Relaxed structures from a DFT study of AlH3 adsorbed on Al/Rh-terminated RhAl(110)

They can include metastable forms and reference structures, such as a clean host or a free molecule. Learned potentials proposed many of the starting structures, and made any amorphous part.

A slab (Al33H3Rh32), relaxed in rev-vdW-DF2 with the first 32 atoms held:
68
Lattice="10.3569 0 0 -3.4523 9.7646 0 0 0 22.5" pbc="T T F"
Rh 0.863 1.221 6
Al 3.452 1.221 6
Rh 6.042 1.221 6
Al 8.631 1.221 6
Al 0 3.662 6
Rh 2.589 3.662 6
Al 5.178 3.662 6
Rh 7.768 3.662 6
Rh -0.863 6.103 6
Al 1.726 6.103 6
Rh 4.315 6.103 6
Al 6.905 6.103 6
Al -1.726 8.544 6
Rh 0.863 8.544 6
Al 3.452 8.544 6
Rh 6.042 8.544 6
Al 0 0 8.114
Rh 2.589 0 8.114
Al 5.178 0 8.114
Rh 7.768 0 8.114
Rh -0.863 2.441 8.114
Al 1.726 2.441 8.114
Rh 4.315 2.441 8.114
Al 6.905 2.441 8.114
Al -1.726 4.882 8.114
Rh 0.863 4.882 8.114
Al 3.452 4.882 8.114
Rh 6.042 4.882 8.114
Rh -2.589 7.324 8.114
Al 0 7.324 8.114
Rh 2.589 7.324 8.114
Al 5.179 7.324 8.114
Rh 0.838 1.237 10.198
Al 3.453 1.217 10.243
Rh 6.05 1.215 10.184
Al 8.622 1.21 10.244
Rh 2.597 3.664 10.177
Al 5.181 3.658 10.236
Rh 7.801 3.655 10.225
Rh -0.863 6.094 10.204
Al 1.731 6.109 10.232
Rh 4.309 6.107 10.182
Al 6.901 6.104 10.24
Al -1.723 8.546 10.234
Rh 0.868 8.538 10.186
Rh 6.029 8.552 10.179
Al 0.007 3.668 10.267
Al 3.446 8.539 10.255
Rh 4.335 2.427 12.245
Rh 6.012 4.877 12.229
Rh 7.751 7.357 12.225
Rh -0.855 9.748 12.24
Rh 0.88 4.846 12.285
Rh 2.574 7.29 12.259
Rh 4.316 9.761 12.256
Rh -0.833 2.387 12.38
Al 1.783 2.422 12.409
Al 6.91 2.454 12.408
Al 5.165 7.313 12.404
Al 1.719 9.743 12.429
Al -3.427 9.759 12.442
Al 3.436 4.855 12.482
Al -0.008 7.288 12.467
Al 8.563 4.961 12.555
H 9.209 2.245 13.996
H -1.675 4.845 14.327
Al -0.18 3.928 14.354
H 0.257 3.737 15.866

A slab (Al33H3Rh32), relaxed in rev-vdW-DF2 with the first 32 atoms held:
68
Lattice="10.3569 0 0 -3.4523 9.7646 0 0 0 22.5" pbc="T T F"
Rh 0.863 1.221 6
Al 3.452 1.221 6
Rh 6.042 1.221 6
Al 8.631 1.221 6
Al 0 3.662 6
Rh 2.589 3.662 6
Al 5.178 3.662 6
Rh 7.768 3.662 6
Rh -0.863 6.103 6
Al 1.726 6.103 6
Rh 4.315 6.103 6
Al 6.905 6.103 6
Al -1.726 8.544 6
Rh 0.863 8.544 6
Al 3.452 8.544 6
Rh 6.042 8.544 6
Al 0 0 8.114
Rh 2.589 0 8.114
Al 5.178 0 8.114
Rh 7.768 0 8.114
Rh -0.863 2.441 8.114
Al 1.726 2.441 8.114
Rh 4.315 2.441 8.114
Al 6.905 2.441 8.114
Al -1.726 4.882 8.114
Rh 0.863 4.882 8.114
Al 3.452 4.882 8.114
Rh 6.042 4.882 8.114
Rh -2.589 7.324 8.114
Al 0 7.324 8.114
Rh 2.589 7.324 8.114
Al 5.179 7.324 8.114
Rh 0.899 1.198 10.21
Al 3.466 1.24 10.247
Rh 6.036 1.224 10.183
Al 8.628 1.222 10.239
Al 0 3.662 10.24
Rh 2.594 3.658 10.183
Rh 7.763 3.666 10.183
Rh -0.9 6.126 10.21
Al 1.728 6.101 10.239
Rh 4.321 6.1 10.183
Al 6.891 6.084 10.247
Al 3.452 8.544 10.24
Rh 6.075 8.517 10.21
Rh 0.829 8.571 10.21
Al 5.178 3.662 10.26
Al -1.726 8.544 10.256
Rh 7.753 0.003 12.241
Rh 9.487 2.454 12.241
Rh 0.87 4.869 12.241
Rh 2.604 7.321 12.241
Rh 4.311 2.434 12.264
Rh 6.046 4.889 12.264
Rh 2.603 0.02 12.433
Al 10.286 0.051 12.365
Al 6.908 2.439 12.445
Al 1.703 2.465 12.432
Al -1.704 4.859 12.432
Al 3.449 4.885 12.445
Al 0.071 7.273 12.366
Al 5.149 7.337 12.432
Rh 7.754 7.304 12.433
Al 1.756 9.751 12.432
H 2.865 0.413 14.01
H 7.477 6.922 14.01
Al -1.725 8.543 14.341
H -1.725 8.543 15.921

A slab (Al33H3Rh32), relaxed in rev-vdW-DF2 with the first 32 atoms held:
68
Lattice="10.3569 0 0 -3.4523 9.7646 0 0 0 22.5" pbc="T T F"
Rh 0.863 1.221 6
Al 3.452 1.221 6
Rh 6.042 1.221 6
Al 8.631 1.221 6
Al 0 3.662 6
Rh 2.589 3.662 6
Al 5.178 3.662 6
Rh 7.768 3.662 6
Rh -0.863 6.103 6
Al 1.726 6.103 6
Rh 4.315 6.103 6
Al 6.905 6.103 6
Al -1.726 8.544 6
Rh 0.863 8.544 6
Al 3.452 8.544 6
Rh 6.042 8.544 6
Al 0 0 8.114
Rh 2.589 0 8.114
Al 5.178 0 8.114
Rh 7.768 0 8.114
Rh -0.863 2.441 8.114
Al 1.726 2.441 8.114
Rh 4.315 2.441 8.114
Al 6.905 2.441 8.114
Al -1.726 4.882 8.114
Rh 0.863 4.882 8.114
Al 3.452 4.882 8.114
Rh 6.042 4.882 8.114
Rh -2.589 7.324 8.114
Al 0 7.324 8.114
Rh 2.589 7.324 8.114
Al 5.179 7.324 8.114
Rh 0.868 1.217 10.183
Rh 6.037 1.225 10.183
Al 8.631 1.221 10.24
Al 5.165 3.643 10.247
Al 0.002 3.66 10.239
Rh 2.594 3.659 10.183
Rh 7.731 3.685 10.21
Rh -0.897 6.13 10.21
Al 1.726 6.103 10.24
Rh 4.349 6.076 10.21
Rh 0.858 8.547 10.183
Al 3.45 8.546 10.239
Rh 6.078 8.521 10.21
Al -1.713 8.563 10.247
Al 3.452 1.221 10.26
Al 6.905 6.103 10.256
Rh 7.76 0.013 12.242
Rh -0.856 2.428 12.241
Rh 0.877 4.88 12.241
Rh 2.574 7.326 12.242
Rh 4.32 2.448 12.264
Rh -0.868 9.758 12.264
Al 10.334 0.024 12.432
Al 1.723 2.443 12.445
Al 6.927 2.418 12.432
Al -1.655 4.832 12.366
Al 3.422 4.896 12.432
Rh 6.027 4.863 12.433
Rh -2.575 7.343 12.433
Al 0.03 7.31 12.432
Al 5.107 7.374 12.365
Al 1.729 9.762 12.445
H 5.76 4.472 14.01
H -2.299 7.727 14.01
Al 6.901 6.105 14.341
H 6.899 6.107 15.921
